Relaxed point defects in Li2LaCoH8 (P-3m1)

Each is one defect in a periodic cell, named by the atoms that it adds and removes. Nearby atoms may have rearranged, and its site needn't be the most stable one. Unless it was free, the lattice is the bulk crystal's, which may come from another functional.

Co in place of one H atom (Co10H71La9Li18, charge +2, atomic moments summing to 1.9 μB), loosely relaxed in r2SCAN:
108
Lattice="6.607 -3.8146 -6.1387 0 7.6292 -6.1387 6.607 3.8146 6.1387" pbc="T T T"
H 5.549 4.382 -10.107
H 7.664 4.384 -10.107
H 6.609 2.538 -10.032
Co 6.608 3.792 -9.18
Li 6.608 1.225 -8.656
Li 4.399 5.083 -8.591
Li 8.816 5.083 -8.592
H 5.547 3.2 -8.26
H 7.67 3.203 -8.261
H 6.607 5.053 -8.33
Co 6.607 -1.277 -7.238
H 4.436 5.105 -6.516
H 8.78 5.104 -6.517
H 6.607 0.175 -6.407
La 6.603 3.944 -6.119
La 4.516 7.567 -6.121
La 8.698 7.569 -6.117
H 4.46 2.544 -5.78
H 8.754 2.546 -5.78
H 2.237 6.412 -5.779
H 10.977 6.41 -5.778
H 6.608 6.364 -5.742
H 4.37 -1.2 -3.966
H 8.844 -1.2 -3.966
H 5.428 0.632 -3.965
H 7.789 0.634 -3.964
H 2.211 2.592 -3.997
H 6.608 2.609 -4.004
H 11.005 2.592 -3.997
H 1.15 4.435 -3.998
H 3.276 4.433 -3.984
H 5.539 4.448 -3.966
H 7.676 4.448 -3.966
H 9.938 4.433 -3.984
H 12.064 4.437 -3.999
H 4.415 6.388 -3.964
H 8.801 6.388 -3.964
H 3.361 8.234 -4
H 5.485 8.237 -3.963
H 7.73 8.236 -3.963
H 9.854 8.234 -3.999
H 3.303 0.641 -3.895
H 9.913 0.64 -3.894
Li 6.608 -1.269 -3.706
Li 4.43 2.56 -3.687
Li 8.785 2.56 -3.687
Li 2.23 6.372 -3.687
Li 10.985 6.372 -3.686
Li 6.608 6.359 -3.628
Co 2.217 3.823 -3.093
Co 6.608 3.823 -3.081
Co 10.998 3.823 -3.094
Co 4.41 7.625 -3.077
Co 8.805 7.625 -3.077
Co 4.385 0.012 -3.04
Co 8.831 0.012 -3.04
Li 2.162 1.293 -2.516
Li 6.608 1.28 -2.453
Li 11.054 1.293 -2.515
Li 4.431 5.099 -2.462
Li 8.785 5.098 -2.462
Li 6.608 8.871 -2.463
H 5.474 -0.62 -2.187
H 7.74 -0.619 -2.187
H 1.143 3.204 -2.155
H 3.284 3.214 -2.194
H 5.55 3.197 -2.185
H 7.666 3.197 -2.185
H 9.933 3.212 -2.194
H 12.075 3.206 -2.158
H 6.608 5.038 -2.168
H 2.223 5.053 -2.195
H 10.991 5.052 -2.195
H 3.34 7.022 -2.182
H 5.463 7.015 -2.166
H 7.753 7.014 -2.166
H 9.876 7.023 -2.182
H 4.399 8.854 -2.182
H 8.815 8.854 -2.182
H 3.341 -0.612 -2.122
H 9.874 -0.614 -2.122
H 4.404 1.229 -2.121
H 8.814 1.229 -2.121
H 6.608 1.237 -0.378
H 4.486 5.129 -0.423
H 8.728 5.129 -0.423
H 6.607 8.801 -0.424
H 1.261 1.811 -0.277
H 11.95 1.81 -0.281
La 6.604 3.816 -0.02
La 4.406 7.627 -0.025
La 8.811 7.632 -0.022
La 2.429 3.949 0.058
La 10.783 3.948 0.055
La 6.609 11.17 0.051
H 4.379 2.499 0.36
H 8.835 2.5 0.361
H 6.608 6.357 0.353
H 6.607 2.575 2.148
H 5.546 4.418 2.142
H 7.671 4.416 2.142
Li 6.607 6.356 2.293
Li 4.408 2.515 2.451
Li 8.807 2.514 2.451
Co 6.608 3.794 3.045
H 5.548 3.172 3.943
H 7.667 3.17 3.942
H 6.61 5.033 3.984

Co in place of one H atom (Co10H71La9Li18, charge +4), loosely relaxed in r2SCAN:
108
Lattice="6.607 -3.8146 -6.1387 0 7.6292 -6.1387 6.607 3.8146 6.1387" pbc="T T T"
H 7.688 4.355 -10.101
H 5.584 4.485 -10.107
H 6.542 2.615 -10.009
Co 6.599 3.834 -9.169
Li 4.366 5.013 -8.719
Li 8.845 5.078 -8.692
Li 6.62 1.199 -8.562
H 7.624 3.114 -8.31
H 5.492 3.281 -8.279
H 6.867 5.029 -8.155
Co 6.625 6.374 -7.391
H 7.797 5.818 -6.592
H 6.621 1.172 -6.533
H 5.718 5.782 -6.34
La 4.415 -0.003 -6.15
La 6.65 3.492 -6.056
H 6.622 -1.281 -5.815
H 8.842 2.581 -5.752
H 4.427 2.574 -5.741
H 2.237 6.325 -5.749
H 10.996 6.34 -5.738
Li 6.596 -1.318 -3.95
H 4.333 -1.227 -3.955
H 8.751 -1.224 -3.982
H 7.847 0.71 -3.991
H 3.264 4.393 -3.987
H 5.576 4.424 -3.976
H 7.695 4.364 -3.97
H 9.981 4.415 -3.977
H 4.356 6.415 -3.96
H 8.817 6.414 -3.972
H 5.455 8.23 -3.962
H 7.774 8.258 -3.967
H 5.547 0.486 -3.943
H 6.563 2.541 -3.891
H 2.195 2.554 -3.943
H 11.021 2.563 -3.934
H 1.137 4.427 -3.938
H 12.106 4.416 -3.936
H 9.906 8.246 -3.893
H 3.327 8.287 -3.886
H 9.881 0.528 -3.83
H 3.458 0.648 -3.846
Li 2.218 6.304 -3.658
Li 11.003 6.296 -3.659
Li 4.392 2.568 -3.648
Li 8.862 2.561 -3.647
Li 6.607 6.353 -3.61
Co 2.211 3.796 -3.058
Co 4.463 -0.041 -3.006
Co 8.765 -0.03 -3.033
Co 6.615 3.8 -3.043
Co 11.028 3.805 -3.049
Co 4.397 7.632 -3.033
Co 8.816 7.628 -3.04
Li 6.622 1.313 -2.544
H 7.383 -0.492 -2.399
Li 2.157 1.291 -2.422
Li 11.08 1.303 -2.418
Li 4.404 5.076 -2.434
Li 8.825 5.072 -2.433
Li 6.611 8.905 -2.432
H 3.3 -0.52 -2.154
H 3.276 3.174 -2.165
H 9.955 3.204 -2.15
H 2.24 5.028 -2.165
H 6.651 5.046 -2.177
H 11.023 5.039 -2.156
H 5.464 6.985 -2.168
H 7.734 7.014 -2.171
H 9.762 -0.741 -2.118
H 4.578 1.201 -2.125
H 8.819 1.201 -2.136
H 1.153 3.198 -2.14
H 5.541 3.249 -2.118
H 7.656 3.179 -2.116
H 12.081 3.194 -2.135
H 3.339 7.037 -2.108
H 9.849 6.99 -2.122
H 4.446 8.842 -2.111
H 8.818 8.841 -2.114
H 5.245 -0.991 -1.975
H 6.616 0.056 -0.467
H 2.136 1.309 -0.395
H 11.109 1.317 -0.4
H 4.45 5.1 -0.345
H 8.789 5.099 -0.343
H 6.617 8.853 -0.345
La 2.231 3.818 -0.021
La 6.615 3.962 0.048
La 4.532 7.546 0.046
La 8.688 7.543 0.045
La 6.605 11.425 -0.022
La 4.146 0.15 0.097
La 9.105 0.184 0.089
H 4.445 2.522 0.397
H 8.786 2.546 0.401
H 6.615 6.353 0.424
H 6.597 2.606 2.155
H 7.695 4.428 2.201
H 5.545 4.453 2.197
Li 4.444 2.553 2.496
Li 8.77 2.559 2.487
Li 6.616 6.351 2.536
Co 6.61 3.816 3.082
H 5.538 3.204 3.976
H 7.659 3.174 3.977
H 6.623 5.032 3.999

Co in place of one H atom (Co10H71La9Li18, charge -2), loosely relaxed in r2SCAN:
108
Lattice="6.607 -3.8146 -6.1387 0 7.6292 -6.1387 6.607 3.8146 6.1387" pbc="T T T"
H 6.608 2.59 -10.055
H 5.544 4.422 -10.07
H 7.657 4.429 -10.072
Co 6.601 3.817 -9.166
Li 6.607 1.249 -8.539
Li 4.406 5.087 -8.546
Li 8.805 5.087 -8.547
H 5.541 3.197 -8.27
H 7.675 3.206 -8.274
H 6.603 5.056 -8.279
Co 6.646 -1.212 -7.124
H 6.616 1.187 -6.52
H 4.408 5.092 -6.527
H 8.8 5.09 -6.532
La 2.199 3.812 -6.122
La 6.609 3.818 -6.117
La 11.021 3.81 -6.117
La 8.804 7.628 -6.124
La 13.207 7.631 -6.132
H 4.41 2.576 -5.739
H 8.812 2.588 -5.733
H 6.591 6.333 -5.727
H 10.974 6.336 -5.729
H 2.232 6.353 -5.732
H 2.181 2.571 -3.975
H 6.607 2.578 -3.959
H 11.05 2.566 -3.971
H 1.121 4.427 -3.977
H 3.284 4.436 -4.028
H 5.541 4.423 -3.95
H 7.673 4.424 -3.951
H 9.936 4.429 -4.023
H 12.104 4.421 -3.972
H 4.403 6.404 -3.956
H 8.809 6.402 -3.954
H 3.334 8.248 -3.954
H 7.745 8.248 -3.956
H 9.873 8.247 -3.957
H 5.463 8.252 -3.96
H 4.422 -1.226 -3.933
H 8.784 -1.218 -3.942
H 3.343 0.608 -3.922
H 5.464 0.615 -3.938
H 7.759 0.632 -3.94
H 9.878 0.609 -3.912
Li 6.61 -1.267 -3.72
Li 4.397 2.547 -3.703
Li 8.823 2.554 -3.695
Li 2.197 6.348 -3.703
Li 11.011 6.339 -3.696
Li 6.606 6.355 -3.698
Co 2.214 3.822 -3.099
Co 6.608 3.809 -3.059
Co 11.01 3.815 -3.091
Co 4.404 7.633 -3.063
Co 8.807 7.632 -3.062
Co 4.411 -0.002 -3.034
Co 8.805 -0.002 -3.035
Li 2.184 1.28 -2.396
Li 6.606 1.275 -2.409
Li 11.03 1.281 -2.383
Li 4.397 5.081 -2.434
Li 8.826 5.076 -2.434
Li 6.606 8.928 -2.438
H 3.274 3.207 -2.19
H 5.549 3.192 -2.154
H 7.67 3.196 -2.157
H 9.954 3.191 -2.182
H 2.223 5.05 -2.192
H 6.606 5.036 -2.166
H 11 5.041 -2.178
H 3.348 7.016 -2.161
H 5.47 7.021 -2.177
H 7.742 7.016 -2.174
H 9.866 7.013 -2.163
H 4.41 8.859 -2.163
H 8.802 8.858 -2.162
H 3.343 -0.621 -2.145
H 5.479 -0.615 -2.141
H 7.725 -0.609 -2.149
H 9.859 -0.634 -2.143
H 4.407 1.232 -2.143
H 8.809 1.229 -2.139
H 1.145 3.212 -2.108
H 12.092 3.207 -2.086
H 10.918 1.217 -0.38
H 2.213 1.275 -0.405
H 6.601 1.264 -0.382
H 4.471 5.134 -0.411
H 8.75 5.13 -0.41
H 6.606 8.846 -0.398
La 4.403 0.007 0.013
La 2.241 3.832 0.018
La 6.609 3.82 0.031
La 10.989 3.798 0.012
H 4.435 2.528 0.402
H 8.769 2.527 0.403
H 6.612 6.365 0.372
H 6.601 2.577 2.113
H 5.542 4.468 2.17
H 7.674 4.462 2.174
Li 4.425 2.559 2.448
Li 8.785 2.556 2.448
Li 6.607 6.355 2.382
Co 6.604 3.816 3.055
H 5.539 3.207 3.967
H 7.662 3.197 3.969
H 6.615 5.068 4.069

Co in place of one H atom (Co10H71La9Li18, charge +3, atomic moments summing to 0.9 μB), loosely relaxed in r2SCAN:
108
Lattice="6.607 -3.8146 -6.1387 0 7.6292 -6.1387 6.607 3.8146 6.1387" pbc="T T T"
H 6.609 2.537 -10.051
H 5.548 4.391 -10.137
H 7.664 4.394 -10.137
Co 6.607 3.799 -9.206
Li 6.606 1.282 -8.635
Li 4.397 5.081 -8.599
Li 8.817 5.082 -8.6
H 5.549 3.213 -8.28
H 7.666 3.217 -8.28
H 6.605 5.052 -8.345
Co 6.615 -1.2 -7.31
H 6.611 0.319 -6.582
H 4.431 5.102 -6.513
H 8.782 5.102 -6.513
La 6.604 3.941 -6.121
La 4.543 7.548 -6.122
La 8.667 7.548 -6.118
H 4.431 2.568 -5.761
H 8.781 2.571 -5.76
H 2.21 6.407 -5.778
H 11.004 6.408 -5.779
H 6.607 6.351 -5.744
H 4.381 -1.197 -3.987
H 8.837 -1.196 -3.984
H 5.437 0.638 -3.967
H 7.779 0.638 -3.964
H 2.246 2.595 -3.991
H 6.608 2.605 -4.007
H 10.973 2.596 -3.996
H 1.105 4.374 -3.97
H 5.532 4.441 -3.969
H 7.68 4.444 -3.97
H 12.1 4.387 -3.976
H 4.403 6.373 -3.965
H 8.811 6.373 -3.963
H 3.361 8.225 -4.008
H 5.484 8.22 -3.966
H 7.729 8.219 -3.964
H 9.851 8.225 -4.006
H 3.308 0.635 -3.909
H 9.908 0.638 -3.903
H 9.995 4.448 -3.926
H 3.21 4.453 -3.924
Li 6.608 -1.266 -3.68
Li 4.439 2.566 -3.673
Li 8.776 2.566 -3.673
Li 2.221 6.381 -3.679
Li 10.992 6.381 -3.68
Li 6.607 6.349 -3.63
Co 4.39 0.011 -3.05
Co 2.192 3.804 -3.059
Co 6.607 3.819 -3.084
Co 11.021 3.805 -3.064
Co 4.406 7.613 -3.08
Co 8.807 7.614 -3.078
Co 8.826 0.012 -3.047
Li 2.191 1.242 -2.584
Li 11.026 1.249 -2.583
Li 6.608 1.283 -2.454
Li 6.607 8.859 -2.478
Li 4.449 5.106 -2.449
Li 8.767 5.105 -2.45
H 5.476 -0.618 -2.195
H 7.739 -0.619 -2.193
H 5.554 3.192 -2.186
H 7.663 3.194 -2.187
H 3.308 3.266 -2.182
H 9.916 3.253 -2.181
H 2.141 5.046 -2.182
H 6.606 5.034 -2.168
H 11.064 5.047 -2.185
H 3.335 7.015 -2.178
H 5.46 7.005 -2.166
H 7.754 7.004 -2.165
H 9.879 7.016 -2.176
H 4.399 8.848 -2.192
H 8.814 8.848 -2.189
H 3.347 -0.622 -2.136
H 9.868 -0.621 -2.132
H 4.396 1.223 -2.125
H 8.816 1.223 -2.121
H 1.27 2.976 -2.074
H 11.977 2.999 -2.094
H 6.607 1.23 -0.378
H 4.49 5.145 -0.419
H 8.727 5.143 -0.42
H 6.607 8.804 -0.428
H 1.048 1.989 -0.207
H 12.178 1.996 -0.209
La 6.604 3.802 -0.022
La 4.407 7.631 -0.034
La 8.803 7.633 -0.029
La 6.61 11.15 0.041
La 2.44 4.008 0.08
La 10.783 4.003 0.069
H 6.608 6.357 0.338
H 4.36 2.504 0.352
H 8.856 2.506 0.352
H 5.555 4.421 2.146
H 7.661 4.42 2.146
H 6.607 2.58 2.16
Li 6.607 6.334 2.253
Li 4.404 2.495 2.436
Li 8.811 2.493 2.435
Co 6.607 3.794 3.061
H 5.539 3.171 3.949
H 7.675 3.17 3.949
H 6.607 5.022 4.041

Co in place of one H atom (Co10H71La9Li18, charge +1, atomic moments summing to 1.1 μB), loosely relaxed in r2SCAN:
108
Lattice="6.607 -3.8146 -6.1387 0 7.6292 -6.1387 6.607 3.8146 6.1387" pbc="T T T"
H 5.546 4.373 -10.12
H 7.668 4.379 -10.113
H 6.615 2.536 -10.03
Co 6.607 3.792 -9.182
Li 6.609 1.222 -8.659
Li 4.403 5.082 -8.598
Li 8.814 5.081 -8.598
H 5.544 3.207 -8.257
H 7.67 3.211 -8.251
H 6.601 5.056 -8.333
Co 6.608 -1.281 -7.228
H 4.436 5.104 -6.521
H 8.78 5.103 -6.525
H 6.611 0.166 -6.383
La 6.604 3.94 -6.12
La 4.512 7.57 -6.119
La 8.701 7.57 -6.118
H 4.463 2.544 -5.782
H 8.753 2.545 -5.782
H 2.239 6.408 -5.776
H 10.976 6.407 -5.781
H 6.607 6.363 -5.742
H 4.374 -1.199 -3.973
H 8.846 -1.198 -3.97
H 5.427 0.636 -3.969
H 7.794 0.64 -3.971
H 2.208 2.593 -3.998
H 6.61 2.606 -4.002
H 11.018 2.592 -4.004
H 1.153 4.441 -4.008
H 3.276 4.434 -3.985
H 5.536 4.441 -3.975
H 7.677 4.443 -3.973
H 9.936 4.432 -3.998
H 12.063 4.444 -4.007
H 4.419 6.389 -3.968
H 8.802 6.388 -3.971
H 3.36 8.235 -4.005
H 5.482 8.243 -3.969
H 7.732 8.242 -3.973
H 9.853 8.237 -3.999
H 3.307 0.644 -3.902
H 9.912 0.641 -3.892
Li 6.604 -1.268 -3.71
Li 4.429 2.561 -3.677
Li 8.781 2.564 -3.68
Li 2.225 6.37 -3.678
Li 10.985 6.371 -3.681
Li 6.605 6.359 -3.629
Co 2.214 3.826 -3.091
Co 6.607 3.823 -3.079
Co 10.999 3.825 -3.098
Co 4.41 7.627 -3.079
Co 8.803 7.626 -3.079
Co 4.386 0.013 -3.041
Co 8.829 0.014 -3.039
Li 2.16 1.293 -2.523
Li 11.063 1.297 -2.522
Li 4.433 5.095 -2.469
Li 8.786 5.095 -2.474
Li 6.609 8.871 -2.461
Li 6.607 1.283 -2.45
H 5.471 -0.624 -2.177
H 7.741 -0.622 -2.184
H 3.282 3.216 -2.19
H 5.546 3.203 -2.175
H 7.671 3.207 -2.172
H 9.933 3.215 -2.2
H 6.604 5.041 -2.169
H 2.216 5.056 -2.185
H 10.986 5.055 -2.192
H 3.34 7.024 -2.185
H 5.458 7.015 -2.161
H 7.755 7.011 -2.164
H 9.872 7.021 -2.18
H 4.397 8.855 -2.178
H 8.809 8.853 -2.174
H 3.34 -0.61 -2.124
H 9.871 -0.614 -2.119
H 4.4 1.228 -2.116
H 8.81 1.228 -2.116
H 1.145 3.205 -2.145
H 12.068 3.207 -2.146
H 6.608 1.233 -0.377
H 4.49 5.13 -0.427
H 8.727 5.128 -0.426
H 6.608 8.795 -0.422
H 1.274 1.804 -0.278
H 11.945 1.803 -0.274
La 6.603 3.816 -0.024
La 2.441 3.953 0.048
La 10.787 3.954 0.047
La 4.4 7.621 -0.025
La 8.82 7.625 -0.02
La 6.611 11.163 0.048
H 4.381 2.497 0.367
H 8.835 2.498 0.363
H 6.611 6.354 0.353
H 5.546 4.413 2.135
H 7.673 4.409 2.141
H 6.61 2.574 2.152
Li 6.606 6.354 2.293
Li 4.412 2.52 2.46
Li 8.802 2.519 2.461
Co 6.607 3.794 3.05
H 5.54 3.178 3.953
H 7.67 3.174 3.956
H 6.605 5.036 3.983

Co in place of one Li atom (Co10H72La9Li17, charge +2, atomic moments summing to 3.8 μB), loosely relaxed in r2SCAN:
108
Lattice="6.607 -3.8146 -6.1387 0 7.6292 -6.1387 6.607 3.8146 6.1387" pbc="T T T"
H 7.612 4.621 -10.152
H 5.411 4.276 -10.138
H 6.705 2.667 -10.049
Co 6.579 3.932 -9.244
Li 6.6 1.231 -8.557
Li 8.899 5.022 -8.477
Li 4.323 5.051 -8.511
H 5.598 3.212 -8.361
H 7.664 3.357 -8.354
H 6.445 5.177 -8.351
H 6.616 1.25 -6.537
H 4.412 5.073 -6.515
H 8.786 5.089 -6.521
La 6.596 3.825 -6.089
La 4.389 7.634 -6.107
La 8.791 7.631 -6.09
H 11.009 6.343 -5.751
H 6.603 6.356 -5.761
H 4.403 2.534 -5.75
H 8.812 2.536 -5.747
H 2.183 6.356 -5.742
H 6.604 -1.279 -5.405
H 4.767 -1.265 -3.953
H 8.606 -1.307 -4.011
H 7.73 0.726 -4.001
H 5.405 0.788 -3.97
H 2.215 2.577 -3.959
H 6.612 2.586 -3.963
H 10.998 2.572 -3.954
H 1.126 4.416 -3.968
H 3.256 4.432 -3.974
H 5.535 4.432 -3.957
H 7.667 4.444 -3.96
H 9.94 4.418 -3.957
H 12.069 4.431 -3.956
H 4.392 6.401 -3.957
H 8.826 6.399 -3.965
H 3.31 8.25 -3.951
H 5.45 8.247 -3.957
H 7.726 8.229 -3.958
H 9.86 8.287 -3.964
H 3.348 0.399 -3.944
H 9.817 0.479 -3.915
Co 6.719 -1.356 -3.693
Li 4.399 2.572 -3.717
Li 8.802 2.585 -3.719
Li 2.239 6.327 -3.724
Li 10.961 6.316 -3.722
Li 6.598 6.359 -3.701
Co 8.667 -0.068 -3.11
Co 4.509 -0.034 -3.068
Co 2.2 3.815 -3.074
Co 6.605 3.818 -3.066
Co 11.004 3.806 -3.06
Co 4.387 7.63 -3.059
Co 8.807 7.631 -3.069
Li 2.191 1.267 -2.431
Li 11.026 1.282 -2.417
Li 6.571 1.357 -2.378
Li 4.418 5.091 -2.434
Li 8.799 5.085 -2.42
Li 6.599 8.875 -2.434
H 3.499 -0.76 -2.193
H 9.723 -0.702 -2.227
H 7.567 -0.613 -2.195
H 8.78 1.149 -2.229
H 4.31 1.187 -2.205
H 1.144 3.188 -2.167
H 3.282 3.211 -2.188
H 5.541 3.203 -2.167
H 7.673 3.209 -2.169
H 9.939 3.181 -2.166
H 12.072 3.193 -2.161
H 6.601 5.043 -2.167
H 11.007 5.043 -2.168
H 2.182 5.06 -2.191
H 3.336 6.998 -2.157
H 5.457 7.017 -2.175
H 7.755 6.998 -2.178
H 9.878 7.025 -2.172
H 4.402 8.856 -2.156
H 8.774 8.851 -2.163
H 5.579 -0.452 -2.093
H 2.165 1.28 -0.39
H 6.612 1.274 -0.376
H 11.026 1.261 -0.394
H 4.384 5.071 -0.384
H 8.828 5.068 -0.373
H 6.601 8.91 -0.388
La 2.251 3.849 -0.065
La 6.597 11.359 -0.062
La 6.609 3.814 0.006
La 10.99 3.828 -0.009
La 4.413 7.615 0.013
La 8.803 7.614 0.006
H 4.384 2.549 0.397
H 8.821 2.534 0.396
H 6.602 6.351 0.385
H 6.605 2.582 2.169
H 5.528 4.419 2.177
H 7.655 4.432 2.182
Li 4.439 2.514 2.414
Li 8.778 2.526 2.43
Li 6.602 6.351 2.424
Co 6.595 3.805 3.07
H 5.516 3.18 3.953
H 7.679 3.191 3.952
H 6.593 5.033 3.977

Co in place of one Li atom (Co10H72La9Li17, charge +3, atomic moments summing to 2.9 μB), loosely relaxed in r2SCAN:
108
Lattice="6.607 -3.8146 -6.1387 0 7.6292 -6.1387 6.607 3.8146 6.1387" pbc="T T T"
H 6.562 2.643 -10.066
H 5.511 4.53 -10.083
H 7.624 4.521 -10.123
Co 6.583 3.876 -9.203
Li 6.593 1.211 -8.558
Li 8.872 4.987 -8.527
H 7.628 3.162 -8.372
Li 4.233 4.968 -8.446
H 5.536 3.206 -8.334
H 6.592 5.046 -8.182
H 6.624 1.118 -6.486
H 4.38 5.063 -6.509
H 8.789 5.086 -6.545
La 6.589 3.782 -6.088
La 4.366 7.604 -6.1
La 8.769 7.61 -6.088
H 4.38 2.52 -5.77
H 8.818 2.528 -5.767
H 2.164 6.345 -5.763
H 6.59 6.34 -5.774
H 10.998 6.345 -5.759
H 7.502 -0.323 -4.158
H 9.086 -1.236 -4.075
H 7.97 0.944 -4.064
H 4.667 -1.277 -4.016
H 5.406 0.742 -3.982
H 6.617 2.544 -3.96
H 2.192 2.562 -3.992
H 10.999 2.57 -3.966
H 1.114 4.411 -3.988
H 3.247 4.419 -4.029
H 5.531 4.398 -3.976
H 7.662 4.42 -3.97
H 9.942 4.421 -3.98
H 12.06 4.414 -3.96
H 4.391 6.387 -3.975
H 8.788 6.38 -3.987
H 3.293 8.222 -3.975
H 5.439 8.244 -3.983
H 7.713 8.231 -3.985
H 9.86 8.247 -3.984
H 3.321 0.45 -3.925
H 9.834 0.591 -3.882
Li 4.389 2.571 -3.749
Li 8.837 2.673 -3.721
Li 2.214 6.327 -3.745
Li 6.583 6.342 -3.727
Li 10.959 6.315 -3.722
Co 6.35 -1.445 -3.312
Co 8.664 -0.073 -3.235
Co 4.469 -0.05 -3.087
Co 2.204 3.807 -3.112
Co 6.601 3.791 -3.079
Co 10.991 3.803 -3.068
Co 4.378 7.622 -3.086
Co 8.785 7.615 -3.099
Li 4.438 5.099 -2.496
Li 8.764 5.1 -2.457
Li 6.583 8.853 -2.465
Li 2.138 1.271 -2.424
Li 11.088 1.317 -2.387
Li 6.539 1.383 -2.352
H 7.697 -0.792 -2.295
H 9.689 -0.633 -2.295
H 8.583 1.076 -2.256
H 3.305 3.195 -2.259
H 2.213 5.062 -2.253
H 3.423 -0.731 -2.216
H 4.263 1.181 -2.235
H 1.16 3.196 -2.18
H 5.534 3.185 -2.176
H 7.667 3.199 -2.17
H 9.917 3.168 -2.186
H 12.054 3.204 -2.153
H 6.59 5.029 -2.197
H 10.984 5.051 -2.195
H 3.332 6.99 -2.177
H 5.453 7.018 -2.199
H 7.723 6.999 -2.208
H 9.835 6.991 -2.19
H 8.765 8.834 -2.187
H 4.371 8.853 -2.186
H 5.556 -0.511 -2.084
H 6.596 1.241 -0.395
H 2.091 1.334 -0.371
H 11.082 1.315 -0.366
H 4.419 5.081 -0.438
H 8.8 5.067 -0.41
H 6.583 8.899 -0.411
La 2.406 3.885 -0.159
La 10.858 3.882 -0.064
La 6.587 11.27 -0.064
La 6.592 3.818 0.002
La 4.413 7.615 -0.009
La 8.767 7.61 -0.006
H 4.416 2.544 0.352
H 8.795 2.54 0.384
H 6.592 6.34 0.368
H 6.581 2.577 2.16
H 5.519 4.421 2.173
H 7.645 4.412 2.186
Li 4.472 2.497 2.384
Li 8.739 2.51 2.421
Li 6.595 6.347 2.408
Co 6.577 3.793 3.074
H 5.484 3.18 3.948
H 7.651 3.159 3.949
H 6.59 5.014 3.988

Co in place of one Li atom (Co10H72La9Li17, charge +1, atomic moments summing to 2.9 μB), loosely relaxed in r2SCAN:
108
Lattice="6.607 -3.8146 -6.1387 0 7.6292 -6.1387 6.607 3.8146 6.1387" pbc="T T T"
H 6.622 2.649 -10.089
H 5.515 4.472 -10.117
H 7.641 4.54 -10.12
Co 6.594 3.904 -9.214
Li 6.601 1.269 -8.566
Li 4.362 5.057 -8.516
Li 8.838 5.06 -8.516
H 5.55 3.241 -8.329
H 7.668 3.281 -8.33
H 6.571 5.098 -8.293
H 6.601 1.258 -6.531
H 4.398 5.08 -6.509
H 8.8 5.082 -6.509
La 6.601 3.814 -6.107
La 11.006 3.81 -6.135
La 4.405 7.62 -6.11
La 8.799 7.62 -6.112
H 6.6 6.353 -5.757
H 4.392 2.535 -5.749
H 8.806 2.534 -5.748
H 2.187 6.356 -5.747
H 11.011 6.354 -5.748
H 6.601 -1.268 -5.542
H 4.551 -1.269 -3.99
H 8.719 -1.271 -3.989
H 7.686 0.601 -3.99
H 5.481 0.658 -3.985
H 2.203 2.578 -3.96
H 6.607 2.577 -3.956
H 11.003 2.58 -3.959
H 1.13 4.422 -3.961
H 3.256 4.426 -3.966
H 5.534 4.42 -3.958
H 7.664 4.427 -3.957
H 9.941 4.423 -3.964
H 12.068 4.429 -3.96
H 4.396 6.397 -3.96
H 8.809 6.399 -3.961
H 3.321 8.24 -3.959
H 5.454 8.247 -3.961
H 7.739 8.241 -3.959
H 9.87 8.254 -3.96
H 3.359 0.525 -3.95
H 9.824 0.56 -3.949
Co 6.601 -1.285 -3.824
Li 4.4 2.555 -3.712
Li 8.801 2.553 -3.711
Li 2.21 6.345 -3.711
Li 10.989 6.346 -3.713
Li 6.6 6.355 -3.703
Co 8.719 -0.05 -3.086
Co 4.484 -0.044 -3.085
Co 2.197 3.81 -3.065
Co 6.601 3.809 -3.062
Co 11.005 3.811 -3.065
Co 4.391 7.628 -3.065
Co 8.807 7.629 -3.065
Li 2.197 1.265 -2.426
Li 6.6 1.308 -2.384
Li 11.002 1.267 -2.425
Li 4.406 5.085 -2.428
Li 8.795 5.086 -2.428
Li 6.598 8.887 -2.428
H 3.433 -0.699 -2.195
H 9.789 -0.668 -2.194
H 5.547 -0.591 -2.168
H 7.675 -0.636 -2.17
H 4.402 1.186 -2.193
H 8.759 1.184 -2.193
H 1.136 3.194 -2.163
H 3.269 3.197 -2.175
H 5.537 3.194 -2.163
H 7.668 3.202 -2.162
H 9.935 3.192 -2.174
H 12.067 3.199 -2.162
H 2.192 5.047 -2.177
H 6.597 5.039 -2.167
H 11.003 5.048 -2.176
H 3.337 7.004 -2.163
H 5.459 7.016 -2.172
H 7.742 7.01 -2.173
H 9.867 7.012 -2.165
H 4.395 8.854 -2.164
H 8.795 8.854 -2.163
H 2.187 1.271 -0.391
H 6.6 1.266 -0.371
H 11.012 1.274 -0.39
H 4.39 5.075 -0.377
H 8.812 5.076 -0.376
H 6.599 8.911 -0.377
La 2.228 3.831 -0.023
La 6.604 3.807 0.004
La 10.974 3.829 -0.022
La 8.793 7.621 0
La 6.594 11.417 -0.019
H 4.393 2.542 0.39
H 8.807 2.541 0.392
H 6.599 6.351 0.39
H 6.601 2.582 2.178
H 5.534 4.422 2.182
H 7.662 4.427 2.182
Li 4.41 2.532 2.427
Li 8.787 2.531 2.429
Li 6.6 6.354 2.434
Co 6.6 3.809 3.078
H 5.528 3.191 3.967
H 7.674 3.196 3.967
H 6.597 5.038 3.978
